Relaxed point defects in ZrMgSc2As4 (I4/mmm)

Each is one defect in a periodic cell, named by the atoms that it adds and removes. Nearby atoms may have rearranged, and its site needn't be the most stable one. Unless it was free, the lattice is the bulk crystal's, which may come from another functional.

One interstitial H atom (As4HMgSc2Zr), relaxed in r2SCAN with the lattice free:
9
Lattice="-5.4954 -0.0254 -0.0368 -0.0254 -5.4954 0.0368 -2.698 2.698 5.5155" pbc="T T T"
Mg -2.691 -2.849 0.109
As -5.363 -0.177 2.635
Sc -5.504 -2.866 2.77
As -2.758 -2.782 2.786
Sc -2.674 -0.036 2.77
H -6.335 0.795 3.496
Zr -2.744 -2.796 5.482
As -8.159 -0.096 5.494
As -5.444 2.619 5.493
